Relaxed structures: P42/mnm IrO2(110) on Fm-3m Al(100)

2 cells of IrO2(110) on 5 of Al(100), with [1-10] along [01-3]; the film is strained by −0.4% and −0.5% in the plane and +0.3% along its normal. The learned potential PET-MAD placed the film on the substrate, for up to three pairs of terminations. DFT then relaxed up to 6 Å on each side of the interface, with the rest of the substrate held and the rest of the film rigid, and the same atoms of each slab alone.

The strained slab of P42/mnm IrO2(110) alone (16 Ir and 32 O atoms), relaxed in r2SCAN+rVV10:
48
Lattice="2.8127 5.6254 0 -5.6254 2.8127 0 0 0 25.6" pbc="T T F"
O -0.141 6.287 6.842
O -2.954 7.693 6.842
O -0.678 1.697 7.997
O -3.491 3.103 7.997
O 0.398 3.848 8.003
O -2.415 5.255 8.003
Ir 1.266 5.586 8.012
Ir -1.546 6.992 8.013
Ir -1.546 3.477 8.096
Ir -4.359 4.883 8.096
O -0.142 6.284 9.25
O -2.956 7.69 9.25
O -1.562 3.443 10.006
O -4.375 4.85 10.006
O -1.017 1.019 11.208
O -3.83 2.425 11.208
Ir -0.149 2.754 11.214
Ir -2.961 4.161 11.215
O 0.719 4.49 11.198
O -2.094 5.897 11.198
Ir -0.149 6.271 11.2
Ir -2.962 7.678 11.2
O -1.556 3.455 12.431
O -4.369 4.861 12.431
O -0.15 6.272 13.17
O -2.962 7.678 13.17
O -0.69 1.674 14.415
O -3.502 3.08 14.415
Ir -1.555 3.46 14.398
O 0.392 3.837 14.387
Ir -4.367 4.866 14.398
O -2.421 5.243 14.387
Ir 1.256 5.568 14.394
Ir -1.557 6.975 14.394
O -0.163 6.245 15.597
O -2.976 7.651 15.597
O -1.541 3.491 16.345
O -4.354 4.897 16.345
Ir -0.13 6.31 17.515
Ir -2.942 7.717 17.515
O -0.999 1.052 17.631
O -3.812 2.458 17.631
Ir -0.131 2.795 17.601
Ir -2.943 4.201 17.601
O 0.741 4.535 17.641
O -2.071 5.942 17.641
O -1.54 3.491 18.755
O -4.353 4.898 18.755
